Relaxed structures from a DFT study of Mg on Hf's site next to interstitial H in HfO2 (P21/c)

They can include metastable forms, forms that only their symmetry keeps from distorting, and reference structures, such as a clean host or a free molecule. Many lattices were held, and may come from another functional. Learned potentials proposed many of the starting structures, and made any amorphous part.

A supercell with the defect (1 H, 47 Hf, 1 Mg and 96 O atoms, net moment 1 μB), relaxed in HSE06:
145
Lattice="-4.2489 10.3633 -5.2169 4.2489 10.3633 5.2169 11.0918 -5.1816 -5.2374" pbc="T T T"
Hf 7.739 5.399 -8.922
O 6.232 6.472 -7.905
O 6.651 3.824 -7.728
O 6.669 9.07 -7.677
O 3.381 6.081 -7.054
O 8.504 0.895 -7.044
O 8.525 6.069 -7.045
O 8.477 11.237 -7.044
Hf 5.111 4.999 -6.772
Hf 5.115 10.13 -6.748
O 9.034 -1.746 -6.383
Hf 7.317 2.378 -6.318
Hf 2.187 7.565 -6.305
Hf 7.3 7.554 -6.337
O 3.912 3.48 -6.041
O 9.022 3.474 -6.021
O -1.212 8.645 -6.01
O 9.026 8.645 -6.03
O 3.903 8.659 -6.038
O 10.902 -3.983 -5.361
O 5.744 11.608 -5.353
O 5.729 1.275 -5.344
O 10.864 1.289 -5.344
O 0.634 6.437 -5.34
O 5.731 6.449 -5.33
O 10.866 6.443 -5.345
O 0.635 11.618 -5.341
O 10.849 11.611 -5.338
O 6.223 3.938 -5.117
O 1.1 9.108 -5.106
O 6.204 9.108 -5.101
O 8.057 1.696 -4.439
O 2.938 6.908 -4.433
O 8.046 6.895 -4.435
O -2.169 12.084 -4.415
O 2.956 12.065 -4.444
O 8.038 12.093 -4.42
Hf 4.641 2.834 -4.158
Hf 9.754 7.986 -4.16
Mg 9.964 -2.555 -4.139
Hf 9.768 2.809 -4.148
Hf -0.462 7.992 -4.137
Hf 4.654 7.991 -4.14
Hf -0.464 13.17 -4.137
Hf 4.667 13.182 -4.144
Hf 9.764 13.171 -4.148
Hf 11.953 0.172 -3.712
Hf 6.805 0.275 -3.721
Hf 1.773 5.401 -3.708
Hf 6.87 5.404 -3.7
Hf 11.997 5.389 -3.706
Hf 1.768 10.584 -3.693
Hf 6.869 10.581 -3.701
Hf 11.963 10.581 -3.691
Hf 6.915 15.814 -3.723
H 8.06 -1.864 -3.621
O 8.508 -0.984 -3.504
O 8.613 14.714 -3.452
O 3.483 4.327 -3.42
O 8.578 4.298 -3.415
O -1.634 9.471 -3.398
O 3.476 9.488 -3.404
O 8.581 9.493 -3.423
O 3.467 14.653 -3.403
O 10.393 1.31 -2.753
O 5.29 1.349 -2.736
O 0.197 6.51 -2.729
O 5.306 6.524 -2.723
O 10.41 6.501 -2.74
O 0.209 11.698 -2.725
O 5.31 11.708 -2.733
O 10.422 11.685 -2.732
O 5.316 16.893 -2.736
O 5.784 -1.321 -2.508
O 5.782 3.848 -2.5
O 10.891 3.826 -2.517
O 0.689 3.859 -2.527
O 0.685 9.024 -2.494
O 5.784 9.034 -2.495
O 10.869 9.016 -2.509
O 0.667 14.211 -2.492
O 5.794 14.226 -2.511
O 7.633 0.872 -1.87
O 2.501 0.88 -1.812
O 12.696 6.008 -1.8
O 2.503 6.06 -1.818
O 7.614 6.053 -1.815
O 7.611 11.237 -1.817
O 2.519 11.258 -1.814
O 2.516 16.427 -1.827
Hf 4.203 -0.212 -1.524
Hf -0.808 5.031 -1.522
Hf 4.219 4.961 -1.522
Hf 9.324 4.951 -1.542
Hf -0.885 10.149 -1.524
Hf 9.318 10.144 -1.541
Hf 4.227 10.154 -1.527
Hf -0.906 15.327 -1.525
Hf 4.228 15.332 -1.539
Hf 1.301 2.381 -1.066
Hf 6.453 2.364 -1.093
Hf 11.561 2.369 -1.102
Hf 11.498 7.514 -1.12
Hf 1.354 7.57 -1.068
Hf 6.434 7.554 -1.086
Hf 1.328 12.745 -1.073
Hf 6.449 12.755 -1.098
Hf 1.323 17.908 -1.077
O 13.279 3.446 -0.818
O 3.036 3.47 -0.8
O 8.158 3.461 -0.804
O 8.15 8.642 -0.809
O 3.052 8.656 -0.791
O 3.027 13.867 -0.757
O 4.873 6.434 -0.112
O 9.967 6.434 -0.132
O 4.875 11.63 -0.118
O 0.191 3.94 0.067
O 5.357 3.92 0.109
O 10.473 3.937 0.099
O 0.245 9.113 0.12
O 5.355 9.111 0.118
O 10.453 9.125 0.094
O 0.24 14.29 0.127
O 5.356 14.291 0.1
O 0.247 19.435 0.127
O 2.073 6.89 0.807
O 7.183 6.897 0.795
O 12.276 7.028 0.765
O 2.084 12.069 0.806
O 7.182 12.093 0.789
O 2.097 17.208 0.79
Hf 3.783 7.984 1.094
Hf 8.888 7.993 1.075
Hf 3.804 13.152 1.085
Hf 6.007 5.394 1.527
Hf 6.009 10.586 1.527
O 2.604 4.303 1.809
O 2.618 9.491 1.812
O 7.723 9.497 1.804
O 2.558 14.597 1.902
O 4.445 6.513 2.503
O 4.44 11.699 2.494
O 4.924 9.026 2.731
Hf 3.363 10.14 3.712
